Relaxed point defects in Zr3N4 (Pnma)

Each is one defect in a periodic cell, named by the atoms that it adds and removes. Nearby atoms may have rearranged, and its site needn't be the most stable one. Unless it was free, the lattice is the bulk crystal's, which may come from another functional.

One interstitial N atom (N49Zr36, charge +3), loosely relaxed in r2SCAN:
85
Lattice="9.7969 0 0 0 9.8461 0 0 0 10.8171" pbc="T T T"
N 8.399 0.812 0.195
N 8.395 4.11 0.194
N 8.402 7.384 0.206
N 5.905 2.46 0.287
N 5.866 5.75 0.308
N 5.866 9.021 0.311
Zr 3.763 5.776 0.901
Zr 3.763 8.997 0.902
Zr 3.866 2.463 0.986
Zr 0.628 7.38 1.343
Zr 0.706 0.829 1.351
Zr 0.709 4.089 1.351
Zr 7.568 5.735 1.542
Zr 7.57 9.024 1.542
Zr 7.499 2.459 1.604
N 2.648 0.783 2.305
N 2.652 4.137 2.305
N 4.716 7.389 2.336
N 9.747 2.461 2.431
N 9.741 5.715 2.416
N 2.457 7.382 2.352
N 9.748 9.051 2.421
N 4.891 6.178 2.906
N 4.881 8.594 2.914
N 7.436 0.771 3.049
N 4.916 2.462 2.958
N 7.436 4.148 3.049
N 7.511 7.386 3.109
Zr 2.688 2.458 3.804
Zr 2.615 5.768 3.846
Zr 2.604 8.999 3.84
Zr 5.627 0.891 4.138
Zr 5.631 4.026 4.143
Zr 8.797 2.459 4.384
Zr 8.773 5.722 4.353
Zr 8.773 9.043 4.355
Zr 5.932 7.382 4.486
N 3.564 0.778 5.141
N 1.059 2.458 5.084
N 3.566 4.145 5.144
N 1.014 5.74 5.088
N 1.012 9.019 5.092
N 3.543 7.381 5.194
N 6.296 2.458 5.486
N 6.36 5.67 5.622
N 6.361 9.097 5.622
N 8.804 0.836 5.69
N 8.805 4.084 5.69
N 8.767 7.381 5.65
Zr 1.038 0.822 6.415
Zr 1.04 4.095 6.414
Zr 1.023 7.38 6.403
Zr 4.22 2.461 6.784
Zr 4.235 5.75 6.785
Zr 4.232 9.019 6.782
Zr 7.224 0.818 7.043
Zr 7.227 4.12 7.047
Zr 7.417 7.392 7.215
N 2.322 2.465 7.695
N 2.304 5.758 7.703
N 2.303 9.014 7.702
N 4.981 0.835 7.825
N 4.984 4.09 7.825
N 5.066 7.387 7.795
N 9.664 7.389 8.283
N 0.033 0.834 8.358
N 0.032 4.095 8.359
N 7.224 2.465 8.474
N 7.236 5.708 8.527
N 7.236 9.071 8.528
Zr 2.244 0.838 9.206
Zr 2.244 4.102 9.205
Zr 2.188 7.394 9.194
Zr 9.108 2.468 9.485
Zr 9.133 5.712 9.488
Zr 9.131 9.072 9.489
Zr 5.931 0.815 9.802
Zr 5.932 4.105 9.803
Zr 5.913 7.386 9.805
N 3.831 7.384 10.368
N 3.875 0.825 10.472
N 3.877 4.096 10.471
N 1.403 2.463 10.602
N 1.405 5.748 10.596
N 1.406 9.023 10.595

One interstitial N atom (N97Zr72, charge -3), relaxed in r2SCAN:
169
Lattice="-9.7969 -9.8461 0 9.7969 -9.8461 0 -9.7969 0 10.8171" pbc="T T T"
N -3.781 -14.128 0.104
N -3.782 -10.491 0.113
N -1.34 -15.643 0.175
N -1.385 -12.308 0.188
N -1.34 -8.975 0.175
N 8.405 -9.04 0.191
N -1.394 -5.732 0.19
N -1.385 -2.463 0.201
N 5.913 -10.687 0.31
N 5.908 -7.433 0.314
N -3.889 -7.34 0.311
N -3.885 -4.084 0.31
Zr 3.846 -13.944 1.008
Zr 3.846 -10.673 1.008
Zr -5.951 -7.392 1.017
Zr 3.845 -7.38 1.017
Zr -5.697 -13.874 1.051
Zr -5.701 -10.747 1.051
Zr 0.657 -15.579 1.343
Zr -9.097 -9.025 1.346
Zr 0.658 -9.042 1.342
Zr 0.699 -5.751 1.345
Zr 0.732 -2.465 1.33
Zr 0.677 -12.311 1.351
Zr -2.244 -17.2 1.577
Zr -2.338 -13.837 1.602
Zr -2.337 -10.783 1.603
Zr -2.245 -7.424 1.577
Zr -2.237 -4.113 1.578
Zr -2.237 -0.819 1.577
N -4.003 -12.318 1.679
N -7.157 -12.308 2.296
N 2.582 -12.31 2.313
N -7.238 -8.969 2.335
N 2.574 -9.048 2.318
N 2.557 -5.804 2.334
N -7.223 -5.725 2.319
N -0.056 -17.228 2.438
N -0.048 -13.945 2.44
N -9.805 -10.676 2.448
N -0.047 -10.674 2.441
N -0.058 -7.392 2.437
N -0.009 -4.097 2.447
N -4.962 -17.248 2.98
N 4.846 -10.675 2.96
N -4.96 -7.368 2.978
N -4.95 -4.094 2.959
N -2.31 -18.872 3.072
N -2.336 -15.563 3.071
N -5.099 -14.123 3.125
N -5.095 -10.497 3.123
N -2.336 -9.054 3.072
N -2.31 -5.745 3.071
N -2.302 -2.462 3.072
N -2.133 -12.308 3.276
Zr -7.17 -13.977 3.765
Zr -4.235 -12.308 3.822
Zr 2.645 -10.669 3.814
Zr -7.17 -10.64 3.765
Zr -7.155 -7.36 3.816
Zr 2.642 -7.41 3.817
Zr -7.151 -4.1 3.814
Zr -4.208 -18.887 4.046
Zr -4.208 -5.725 4.047
Zr -4.189 -15.637 4.108
Zr -4.191 -8.977 4.105
Zr -4.195 -2.46 4.055
Zr -1.03 -13.922 4.399
Zr -10.826 -10.665 4.39
Zr -1.029 -10.696 4.399
Zr -10.832 -7.374 4.391
Zr -1.036 -7.398 4.392
Zr -1.029 -4.107 4.39
N -8.784 -13.959 5.115
N 1.025 -13.943 5.113
N -8.783 -10.66 5.115
N 1.025 -10.676 5.115
N -8.786 -7.364 5.105
N 1.011 -7.409 5.104
N -6.32 -12.308 5.203
N 3.501 -9.049 5.202
N -6.294 -5.721 5.201
N -6.277 -2.462 5.204
N -6.353 -15.642 5.267
N -6.352 -8.973 5.266
N -3.488 -17.247 5.606
N -3.489 -13.965 5.619
N -13.276 -10.662 5.576
N -3.49 -10.654 5.621
N -3.487 -7.372 5.607
N -3.478 -4.109 5.575
N -10.791 -12.308 5.694
N -10.785 -9.017 5.693
N -1.001 -9.023 5.718
N -0.989 -5.754 5.693
N -10.799 -5.748 5.719
N -0.977 -12.308 5.782
Zr -8.718 -15.602 6.405
Zr -8.735 -12.308 6.403
Zr 1.062 -12.308 6.44
Zr -8.719 -9.015 6.405
Zr 1.053 -9.035 6.432
Zr -8.744 -5.735 6.432
Zr -5.585 -17.219 6.746
Zr -5.585 -13.944 6.713
Zr -5.583 -10.678 6.713
Zr -5.583 -7.402 6.746
Zr -5.553 -4.096 6.751
Zr -5.553 -0.832 6.751
Zr -2.694 -12.309 6.933
Zr -2.622 -15.567 7.012
Zr -12.407 -12.308 7.014
Zr -12.415 -9.026 6.97
Zr -2.619 -9.05 7.01
Zr -2.618 -5.745 6.971
N -7.464 -17.254 7.743
N -7.463 -13.956 7.731
N -7.463 -10.663 7.731
N -7.462 -7.364 7.744
N -7.447 -4.095 7.738
N -7.446 -0.829 7.739
N -4.864 -12.31 7.832
N -14.626 -9.032 7.8
N -4.829 -5.738 7.799
N -4.776 -2.462 7.833
N -4.848 -15.592 7.851
N -4.85 -9.026 7.852
N -9.715 -15.6 8.366
N -12.311 -13.963 8.425
N -9.723 -12.307 8.378
N -12.312 -10.65 8.429
N -9.712 -9.016 8.367
N 0.06 -9.041 8.371
N -9.734 -5.73 8.371
N -9.709 -2.462 8.397
N -2.584 -13.937 8.498
N -2.584 -10.679 8.498
N -12.354 -7.369 8.476
N -2.56 -7.404 8.478
Zr -7.522 -15.595 9.215
Zr -7.536 -12.305 9.208
Zr -7.52 -9.014 9.213
Zr -7.53 -2.458 9.232
Zr -17.317 -9.044 9.253
Zr -7.519 -5.719 9.252
Zr -10.461 -17.226 9.467
Zr -10.465 -13.965 9.462
Zr -0.667 -10.671 9.467
Zr -10.465 -10.648 9.463
Zr -10.462 -7.386 9.468
Zr -10.463 -4.095 9.466
Zr -13.676 -8.909 9.724
Zr -3.881 -5.869 9.724
Zr -3.848 -12.31 9.78
Zr -3.848 -9.063 9.807
Zr -13.645 -5.71 9.808
Zr -13.593 -12.311 9.855
N -15.663 -12.311 10.45
N -5.907 -15.583 10.516
N -5.906 -12.31 10.502
N -15.7 -9.038 10.539
N -5.906 -9.038 10.516
N -5.903 -5.74 10.538
N -8.378 -17.243 10.617
N -8.387 -13.952 10.617
N -18.224 -10.672 10.602
N -8.386 -10.667 10.617
N -8.377 -7.376 10.618
N -8.428 -4.101 10.603

One interstitial N atom (N97Zr72, charge -1), relaxed in r2SCAN:
169
Lattice="-9.7969 -9.8461 0 9.7969 -9.8461 0 -9.7969 0 10.8171" pbc="T T T"
N -1.363 -15.601 0.192
N -1.357 -12.292 0.181
N -3.869 -10.477 0.226
N -1.363 -8.993 0.182
N 8.395 -9.016 0.2
N -1.399 -5.728 0.192
N -1.399 -2.452 0.199
N -3.875 -13.982 0.343
N 5.908 -10.644 0.303
N 5.91 -7.36 0.3
N -3.889 -7.333 0.301
N -3.887 -4.072 0.309
Zr -5.96 -13.877 1.042
Zr 3.855 -13.928 1.014
Zr -5.887 -10.67 0.979
Zr 3.85 -10.644 1.01
Zr -5.936 -7.366 1.011
Zr 3.846 -7.352 1.005
N -3.923 -12.833 1.149
Zr 0.703 -15.608 1.339
Zr 0.703 -12.304 1.339
Zr -9.104 -9.036 1.348
Zr 0.653 -9.041 1.348
Zr 0.668 -5.753 1.349
Zr 0.68 -2.468 1.344
Zr -2.252 -17.242 1.582
Zr -2.147 -13.973 1.637
Zr -2.345 -10.798 1.59
Zr -2.261 -7.439 1.586
Zr -2.258 -4.124 1.599
Zr -2.258 -0.831 1.59
N -7.201 -12.303 2.3
N 2.589 -12.313 2.32
N -7.206 -9.03 2.319
N 2.571 -9.039 2.318
N 2.557 -5.761 2.318
N -7.207 -5.746 2.325
N -0.042 -17.232 2.442
N -0.036 -13.948 2.441
N -9.847 -10.667 2.436
N -0.058 -10.682 2.432
N -0.06 -7.392 2.443
N -0.048 -4.1 2.45
N -4.963 -17.242 2.966
N -4.911 -10.671 2.954
N 4.852 -10.675 2.961
N -4.943 -7.394 2.97
N -4.945 -4.107 2.968
N -2.32 -18.871 3.077
N -2.321 -15.589 3.087
N -5.084 -14.056 3.111
N -2.325 -9.061 3.072
N -2.319 -5.756 3.083
N -2.317 -2.464 3.084
N -2.22 -12.314 3.226
Zr -7.159 -13.984 3.819
Zr -7.143 -10.676 3.799
Zr 2.645 -10.674 3.813
Zr -7.145 -7.395 3.814
Zr 2.625 -7.409 3.807
Zr -7.148 -4.109 3.82
Zr -4.217 -12.354 3.994
Zr -4.22 -18.883 4.05
Zr -4.218 -15.628 4.088
Zr -4.198 -9.036 4.06
Zr -4.211 -5.749 4.059
Zr -4.21 -2.466 4.062
Zr -1.033 -13.931 4.434
Zr -10.837 -10.669 4.391
Zr -1.044 -10.686 4.38
Zr -10.829 -7.381 4.393
Zr -1.054 -7.393 4.396
Zr -1.045 -4.106 4.406
N -8.795 -13.954 5.128
N 1.02 -13.95 5.113
N -8.777 -10.671 5.089
N 1.015 -10.675 5.097
N -8.775 -7.386 5.106
N 1 -7.399 5.101
N -6.342 -15.625 5.248
N -6.3 -12.304 5.208
N -6.295 -9.034 5.207
N 3.492 -9.035 5.195
N -6.292 -5.75 5.208
N -6.291 -2.47 5.205
N -3.495 -17.242 5.609
N -3.488 -13.952 5.62
N -13.284 -10.662 5.592
N -3.502 -10.674 5.614
N -3.486 -7.387 5.606
N -3.485 -4.107 5.602
N -10.805 -12.302 5.71
N -10.793 -9.026 5.701
N -1.013 -9.03 5.711
N -10.797 -5.754 5.724
N -1.006 -5.753 5.711
N -0.986 -12.304 5.761
Zr -8.739 -15.602 6.416
Zr -8.745 -12.305 6.415
Zr 1.055 -12.305 6.423
Zr -8.736 -9.031 6.412
Zr 1.036 -9.034 6.415
Zr -8.737 -5.747 6.429
Zr -5.59 -17.222 6.744
Zr -5.569 -10.669 6.739
Zr -5.571 -0.823 6.749
Zr -5.576 -13.943 6.756
Zr -5.567 -7.383 6.755
Zr -5.56 -4.093 6.765
Zr -2.633 -15.584 7.007
Zr -12.428 -12.309 7.018
Zr -2.651 -12.302 6.99
Zr -12.432 -9.023 6.981
Zr -2.629 -9.029 7.005
Zr -2.627 -5.741 7.007
N -7.479 -17.231 7.735
N -7.469 -13.942 7.734
N -7.468 -10.655 7.727
N -7.463 -7.372 7.73
N -7.463 -4.096 7.73
N -7.476 -0.812 7.72
N -14.638 -9.025 7.808
N -4.844 -9.023 7.846
N -4.83 -5.747 7.849
N -4.822 -2.453 7.826
N -4.851 -15.591 7.851
N -4.856 -12.307 7.855
N -9.737 -15.583 8.368
N -9.73 -12.292 8.37
N -9.727 -9.011 8.368
N 0.04 -9.018 8.37
N -9.731 -5.725 8.379
N -9.744 -2.453 8.387
N -12.358 -13.947 8.496
N -2.581 -13.942 8.499
N -12.361 -10.656 8.483
N -2.584 -10.661 8.498
N -12.359 -7.37 8.479
N -2.586 -7.373 8.505
Zr -7.548 -18.862 9.22
Zr -7.524 -15.574 9.216
Zr -7.521 -12.288 9.21
Zr -7.53 -9.005 9.219
Zr -7.53 -5.722 9.234
Zr -7.554 -2.444 9.208
Zr -10.471 -17.215 9.471
Zr -10.45 -13.934 9.463
Zr -0.683 -10.658 9.469
Zr -10.468 -10.642 9.473
Zr -10.469 -7.377 9.469
Zr -10.476 -4.093 9.469
Zr -13.672 -8.93 9.748
Zr -3.849 -12.284 9.803
Zr -13.605 -12.241 9.826
Zr -3.854 -9.004 9.802
Zr -13.646 -5.703 9.806
Zr -3.853 -5.718 9.794
N -15.713 -12.275 10.434
N -5.906 -15.563 10.514
N -5.903 -12.288 10.514
N -15.726 -8.985 10.5
N -5.905 -9.003 10.514
N -5.905 -5.708 10.518
N -8.397 -17.217 10.62
N -8.381 -13.942 10.614
N -18.207 -10.651 10.614
N -8.383 -10.657 10.618
N -8.385 -7.37 10.615
N -8.393 -4.089 10.63

One interstitial N atom (N97Zr72, charge +1), relaxed in r2SCAN:
169
Lattice="-9.7969 -9.8461 0 9.7969 -9.8461 0 -9.7969 0 10.8171" pbc="T T T"
N -1.391 -15.584 0.204
N -1.39 -12.325 0.233
N -1.407 -9.044 0.202
N 8.388 -9.022 0.198
N -1.408 -5.754 0.202
N -1.404 -2.468 0.204
N -3.866 -10.696 0.28
N 5.908 -10.672 0.296
N -3.889 -7.401 0.298
N 5.899 -7.378 0.306
N -3.891 -4.114 0.294
N -3.96 -13.954 0.482
Zr -6.211 -13.963 0.927
Zr 3.859 -13.965 1.006
Zr -5.891 -10.755 1.013
Zr 3.858 -10.675 1.005
Zr -5.939 -7.419 1.01
Zr 3.846 -7.394 1.016
Zr 0.704 -15.602 1.347
Zr 0.713 -12.301 1.344
Zr 0.683 -9.028 1.346
Zr -9.104 -9.034 1.35
Zr 0.633 -5.766 1.358
Zr 0.639 -2.454 1.357
Zr -2.25 -17.223 1.591
Zr -2.148 -13.913 1.623
Zr -2.25 -10.669 1.601
Zr 7.526 -10.661 1.599
Zr -2.274 -7.4 1.605
Zr -2.277 -4.108 1.602
N -4.346 -13.172 1.718
N -7.218 -12.328 2.303
N 2.596 -12.312 2.322
N -7.214 -9.038 2.331
N 2.584 -9.021 2.319
N -7.205 -5.752 2.324
N 2.546 -5.75 2.312
N -0.047 -17.234 2.435
N -0.022 -13.951 2.444
N -9.858 -10.664 2.443
N -0.024 -10.666 2.438
N -0.066 -7.402 2.448
N -0.069 -4.107 2.444
N -4.868 -14.033 2.792
N -4.946 -17.239 2.973
N -4.935 -10.653 2.999
N 4.855 -10.668 2.96
N -4.938 -7.389 2.966
N -4.94 -4.109 2.964
N -2.317 -18.869 3.083
N -2.296 -15.587 3.092
N -2.314 -9.031 3.089
N -2.323 -5.748 3.091
N -2.325 -2.462 3.087
N -2.193 -12.269 3.201
Zr -7.181 -13.952 3.832
Zr -7.129 -10.669 3.813
Zr 2.639 -10.665 3.805
Zr -7.151 -7.392 3.812
Zr 2.646 -7.384 3.813
Zr -7.156 -4.106 3.806
Zr -4.212 -18.883 4.057
Zr -4.163 -15.647 4.082
Zr -4.122 -12.249 4.072
Zr -4.207 -9.011 4.069
Zr -4.219 -5.744 4.064
Zr -4.223 -2.463 4.054
Zr -1.027 -13.933 4.424
Zr -10.838 -10.67 4.395
Zr -1.014 -10.683 4.396
Zr -10.828 -7.387 4.393
Zr -1.046 -7.39 4.406
Zr -1.064 -4.11 4.398
N -8.797 -13.955 5.095
N 1.023 -13.952 5.106
N -8.773 -10.681 5.098
N 1.027 -10.664 5.108
N -8.778 -7.392 5.101
N 1.017 -7.377 5.108
N -6.259 -15.558 5.157
N -6.263 -12.342 5.171
N -6.294 -9.032 5.216
N 3.503 -9.024 5.208
N -6.293 -5.747 5.213
N -6.296 -2.463 5.205
N -3.48 -17.229 5.589
N -3.475 -13.949 5.594
N -13.282 -10.669 5.607
N -3.491 -10.699 5.589
N -3.491 -7.389 5.623
N -3.486 -4.108 5.619
N -10.803 -12.31 5.708
N -10.797 -9.03 5.708
N -1.005 -9.026 5.719
N -10.793 -5.751 5.72
N -1.019 -5.745 5.724
N -0.977 -12.304 5.756
Zr -8.769 -15.589 6.429
Zr -8.76 -12.314 6.423
Zr 1.059 -12.309 6.416
Zr -8.74 -9.036 6.413
Zr 1.051 -9.022 6.425
Zr -8.746 -5.749 6.411
Zr -5.555 -13.953 6.735
Zr -5.58 -0.823 6.74
Zr -5.572 -17.244 6.765
Zr -5.57 -10.676 6.762
Zr -5.573 -7.395 6.761
Zr -5.579 -4.114 6.752
Zr -2.618 -15.596 7.015
Zr -12.433 -12.311 6.99
Zr -2.61 -12.318 7.027
Zr -12.419 -9.036 7.001
Zr -2.622 -9.029 7.012
Zr -2.642 -5.755 7.027
N -7.472 -17.231 7.725
N -7.471 -13.959 7.716
N -7.473 -10.683 7.722
N -7.477 -7.404 7.725
N -7.478 -4.109 7.723
N -7.475 -0.815 7.726
N -4.836 -15.598 7.839
N -4.838 -12.317 7.845
N -14.636 -9.027 7.841
N -4.839 -9.04 7.846
N -4.822 -2.458 7.81
N -4.845 -5.75 7.862
N -9.757 -15.592 8.378
N -9.753 -12.321 8.376
N -9.75 -9.039 8.372
N 0.05 -9.025 8.377
N -9.744 -5.747 8.383
N -9.758 -2.471 8.385
N -2.573 -13.959 8.497
N -12.38 -10.684 8.5
N -2.58 -10.667 8.491
N -12.371 -7.394 8.487
N -2.591 -7.383 8.516
N -12.421 -13.947 8.578
Zr -7.525 -15.593 9.217
Zr -7.528 -12.322 9.214
Zr -17.326 -9.03 9.236
Zr -7.539 -9.038 9.224
Zr -7.558 -5.767 9.196
Zr -7.575 -2.447 9.198
Zr -10.474 -17.236 9.476
Zr -10.474 -13.958 9.484
Zr -10.47 -10.669 9.467
Zr -0.68 -10.664 9.475
Zr -10.476 -7.392 9.473
Zr -10.484 -4.105 9.476
Zr -13.671 -12.302 9.747
Zr -3.859 -12.316 9.804
Zr -13.649 -9.038 9.804
Zr -3.853 -9.026 9.805
Zr -13.653 -5.759 9.802
Zr -3.886 -5.743 9.836
N -15.722 -12.315 10.411
N -5.906 -15.613 10.513
N -5.907 -12.32 10.51
N -15.698 -9.073 10.528
N -5.908 -9.032 10.512
N -5.936 -5.783 10.483
N -8.384 -17.242 10.619
N -8.381 -13.959 10.611
N -18.216 -10.67 10.614
N -8.391 -10.678 10.613
N -8.414 -7.405 10.613
N -8.364 -4.112 10.642

One interstitial N atom (N97Zr72, charge -2, atomic moments summing to 0.8 μB), relaxed in r2SCAN:
169
Lattice="-9.7969 -9.8461 0 9.7969 -9.8461 0 -9.7969 0 10.8171" pbc="T T T"
N -3.809 -10.47 0.131
N -1.368 -15.611 0.186
N -3.836 -14.063 0.207
N -1.387 -12.297 0.198
N -1.347 -8.98 0.177
N 8.4 -9.03 0.193
N -1.395 -5.727 0.19
N -1.388 -2.458 0.199
N 5.91 -10.671 0.307
N 5.906 -7.404 0.307
N -3.888 -7.329 0.307
N -3.885 -4.077 0.309
Zr -5.831 -13.886 1.042
Zr 3.849 -13.938 1.011
Zr -5.775 -10.724 1.011
Zr 3.847 -10.663 1.01
Zr -5.941 -7.38 1.014
Zr 3.845 -7.374 1.013
Zr 0.667 -15.584 1.348
Zr -9.099 -9.027 1.346
Zr 0.657 -9.037 1.344
Zr 0.686 -5.749 1.345
Zr 0.713 -2.463 1.334
Zr 0.682 -12.306 1.352
Zr -2.253 -17.202 1.584
Zr -2.289 -13.861 1.612
N -4.025 -12.389 1.612
Zr -2.342 -10.759 1.593
Zr -2.25 -7.415 1.58
Zr -2.243 -4.108 1.585
Zr -2.243 -0.817 1.581
N -7.167 -12.309 2.295
N 2.584 -12.311 2.319
N -7.219 -9 2.328
N 2.573 -9.047 2.319
N 2.556 -5.791 2.324
N -7.219 -5.737 2.323
N -0.053 -17.23 2.439
N -0.041 -13.943 2.446
N -9.822 -10.671 2.439
N -0.057 -10.671 2.436
N -0.056 -7.387 2.44
N -0.019 -4.095 2.452
N -4.962 -17.253 2.973
N 4.85 -10.679 2.961
N -4.991 -10.559 3.036
N -4.949 -7.378 2.977
N -4.947 -4.1 2.964
N -2.314 -18.871 3.075
N -2.331 -15.567 3.078
N -5.11 -14.133 3.112
N -2.325 -9.044 3.07
N -2.312 -5.742 3.076
N -2.307 -2.461 3.079
N -2.155 -12.307 3.269
Zr -7.173 -13.988 3.788
Zr -7.147 -10.658 3.781
Zr 2.649 -10.672 3.817
Zr -7.144 -7.379 3.815
Zr 2.633 -7.414 3.813
Zr -7.15 -4.107 3.817
Zr -4.235 -12.361 3.863
Zr -4.211 -18.89 4.049
Zr -4.197 -15.646 4.104
Zr -4.178 -8.995 4.096
Zr -4.209 -5.734 4.053
Zr -4.2 -2.463 4.06
Zr -1.033 -13.93 4.412
Zr -10.825 -10.671 4.387
Zr -1.036 -10.694 4.397
Zr -10.827 -7.381 4.392
Zr -1.039 -7.396 4.393
Zr -1.033 -4.107 4.398
N -8.79 -13.957 5.128
N 1.025 -13.95 5.114
N -8.773 -10.669 5.098
N 1.022 -10.677 5.106
N -8.776 -7.38 5.105
N 1.007 -7.405 5.106
N -6.296 -12.308 5.188
N -6.312 -9.011 5.233
N 3.497 -9.043 5.201
N -6.289 -5.737 5.207
N -6.28 -2.469 5.209
N -6.356 -15.638 5.264
N -3.49 -17.251 5.609
N -3.492 -13.962 5.609
N -13.277 -10.666 5.586
N -3.491 -10.657 5.623
N -3.483 -7.375 5.61
N -3.478 -4.11 5.592
N -10.797 -12.305 5.704
N -10.785 -9.027 5.696
N -1.004 -9.023 5.719
N -10.795 -5.758 5.723
N -0.996 -5.753 5.703
N -0.978 -12.31 5.778
Zr -8.726 -15.603 6.415
Zr -8.743 -12.308 6.413
Zr 1.059 -12.311 6.431
Zr -8.725 -9.027 6.408
Zr 1.047 -9.037 6.426
Zr -8.738 -5.745 6.429
Zr -5.591 -17.219 6.746
Zr -5.583 -13.945 6.73
Zr -5.571 -10.678 6.722
Zr -5.574 -7.397 6.752
Zr -5.554 -4.096 6.757
Zr -5.56 -0.83 6.752
Zr -2.682 -12.306 6.947
Zr -2.627 -15.575 7.008
Zr -12.413 -12.308 7.026
Zr -12.42 -9.028 6.974
Zr -2.62 -9.044 7.013
Zr -2.619 -5.747 6.99
N -7.473 -17.243 7.743
N -7.469 -13.95 7.735
N -7.466 -10.664 7.727
N -7.461 -7.373 7.734
N -7.452 -4.097 7.731
N -7.459 -0.822 7.729
N -4.847 -15.59 7.848
N -4.86 -12.313 7.839
N -14.634 -9.029 7.799
N -4.835 -5.746 7.826
N -4.791 -2.46 7.839
N -4.847 -9.029 7.851
N -9.732 -15.593 8.371
N -9.733 -12.304 8.379
N -12.328 -10.65 8.444
N -9.719 -9.015 8.368
N 0.047 -9.031 8.37
N -9.729 -5.728 8.375
N -9.72 -2.46 8.395
N -12.342 -13.96 8.471
N -2.583 -13.94 8.496
N -2.585 -10.674 8.499
N -12.352 -7.368 8.474
N -2.57 -7.392 8.492
Zr -7.531 -15.586 9.223
Zr -7.536 -12.299 9.214
Zr -17.331 -9.035 9.239
Zr -7.525 -9.017 9.215
Zr -7.524 -5.722 9.239
Zr -7.543 -2.454 9.216
Zr -10.467 -17.23 9.473
Zr -10.467 -13.957 9.468
Zr -0.674 -10.67 9.467
Zr -10.472 -10.645 9.468
Zr -10.461 -7.38 9.467
Zr -10.47 -4.095 9.464
Zr -13.678 -8.9 9.722
Zr -3.849 -12.298 9.786
Zr -3.852 -9.039 9.806
Zr -3.869 -5.809 9.754
Zr -13.647 -5.703 9.805
Zr -13.613 -12.283 9.862
N -15.685 -12.297 10.437
N -5.908 -15.572 10.514
N -5.906 -12.302 10.506
N -15.714 -9.011 10.522
N -5.906 -9.027 10.515
N -5.905 -5.731 10.529
N -8.391 -17.231 10.617
N -8.391 -13.948 10.62
N -18.218 -10.665 10.606
N -8.387 -10.663 10.617
N -8.378 -7.374 10.614
N -8.407 -4.095 10.615
